Relaxed point defects in TiTa2C2 (C2/c)

Each is one defect in a periodic cell, named by the atoms that it adds and removes. Nearby atoms may have rearranged, and its site needn't be the most stable one. Unless it was free, the lattice is the bulk crystal's, which may come from another functional.

One interstitial F atom (C28FTa28Ti14), relaxed in PBEsol with the lattice free:
71
Lattice="-0.008 -9.3687 0.0103 8.8713 0.002 5.0848 -0.8524 4.6724 10.056" pbc="T T T"
C 3.132 -8.616 2.519
C 3.097 -5.482 2.538
C 0.487 -3.929 2.502
F 3.119 -2.365 2.523
C 0.455 -0.811 2.515
Ta 3.991 -7.073 3.794
Ti 1.338 -5.379 3.775
Ta 4.033 -4.097 3.825
Ti 4.027 -0.64 3.803
Ta 1.341 0.65 3.77
Ta 1.076 -2.386 3.957
C -0.407 -5.51 5.018
C 4.92 -5.508 5.045
C 2.212 -3.926 5.025
C 2.258 -0.817 4.997
C 7.532 -3.936 5.08
C 7.576 -0.791 5.051
C 4.877 0.764 5.055
Ta 5.731 -7.038 6.324
Ta 3.116 -5.379 6.307
Ta 8.429 -5.39 6.34
Ti 0.477 -4.084 6.291
Ti 5.782 -4.066 6.312
Ta 3.082 -2.355 6.316
Ta 8.398 -2.344 6.35
Ta 0.477 -0.665 6.287
Ta 5.786 -0.683 6.301
Ti 3.119 0.624 6.298
Ti 8.427 0.656 6.333
Ta 0.461 2.334 6.301
C 4.033 -3.92 7.54
C 1.344 -5.505 7.573
C 6.638 -5.508 7.579
C 3.993 -0.825 7.55
C 1.392 0.768 7.552
C 6.682 0.761 7.557
Ti -0.405 -5.359 8.801
Ti 4.9 -5.341 8.822
Ta 7.56 -4.069 8.837
Ta 2.261 -4.046 8.806
Ta -0.354 -2.387 8.789
Ta 4.925 -2.391 8.801
Ti 2.266 -0.681 8.805
Ti 7.565 -0.661 8.833
Ta -0.401 0.626 8.802
Ta 4.908 0.608 8.816
Ta 2.303 2.298 8.787
Ta 7.473 -7.072 8.9
C 0.508 -0.821 10.048
C 3.165 -5.499 10.088
C 0.457 -3.917 10.068
C 5.784 -3.915 10.094
C 5.83 -0.827 10.072
C 3.128 0.76 10.106
C 8.426 0.772 10.115
Ta 4.309 2.33 11.146
Ti 4.039 -4.046 11.338
Ta 1.386 -2.352 11.319
Ta 6.775 -2.352 11.298
Ta 4.044 -0.707 11.332
Ti 1.358 0.583 11.299
Ta 1.352 4.041 11.277
Ta 6.688 -5.354 11.361
Ti 6.692 0.607 11.354
C 7.611 -3.915 12.619
C 7.574 -0.816 12.63
C 4.93 0.754 12.588
C 4.898 3.872 12.601
Ta 5.858 2.29 13.837
Ta 5.819 -4.034 13.858
Ti 5.83 -0.711 13.854
